Relaxed point defects in IrSnSb (F-43m)

Each is one defect in a periodic cell, named by the atoms that it adds and removes. Nearby atoms may have rearranged, and its site needn't be the most stable one. Unless it was free, the lattice is the bulk crystal's, which may come from another functional.

One interstitial H atom (HIr16Sb16Sn16), relaxed in r2SCAN with the lattice free:
49
Lattice="6.3809 -6.3726 -6.3726 6.3808 6.3726 6.3726 6.3808 -6.482 6.482" pbc="T T T"
Ir 6.414 -3.184 -3.175
Ir 9.564 -6.418 -3.15
Sn 4.796 -4.812 -1.585
Sb 4.788 -1.598 -1.596
Sn 8.024 -1.616 -1.578
Sb 11.147 -8.014 -1.519
Sn 11.177 -4.853 -1.544
Sb 7.958 -4.832 -1.548
Sb 11.169 -1.696 -1.498
Sn 11.209 -11.173 -1.423
Ir 3.189 -3.188 -0.006
Ir 6.414 -0.019 -0.011
Ir 12.734 -0.019 0.025
Ir 9.559 -9.622 0.128
Ir 9.57 -3.274 0.08
Sb 4.789 -4.766 1.572
Sn 4.796 -1.609 1.618
Sb 7.958 -1.647 1.637
Sb 14.339 -1.631 1.621
Sn 1.602 1.576 1.596
Sb 4.766 1.551 1.593
Sn 7.983 1.582 1.602
Sb 11.147 1.585 1.627
Sn 11.197 -8.058 1.692
Sb 14.377 -8.053 1.697
Sn 7.98 -4.864 1.67
Sb 11.168 -4.864 1.67
Sn 11.177 -1.65 1.659
Ir 12.795 -3.279 3.249
Ir 6.353 -3.243 3.249
Ir 9.564 -0.045 3.223
Ir 6.353 3.153 3.197
Ir 9.583 -6.472 3.278
Sn 7.983 -1.672 4.844
Sb 11.147 -1.675 4.819
Sn 14.364 -1.666 4.85
Sb 7.958 1.557 4.809
Sn 7.98 4.774 4.776
Sb 7.957 -4.892 4.858
Sn 11.197 -4.887 4.863
Sb 14.377 -4.892 4.858
Ir 9.559 -3.323 6.427
Ir 12.734 -0.071 6.421
Ir 6.414 -0.07 6.457
Sn 11.209 -1.771 7.979
Sn 8.023 1.526 8.024
Sb 14.338 -1.68 8.07
Ir 9.766 -0.1 9.65
H 11.365 -0.1 9.65
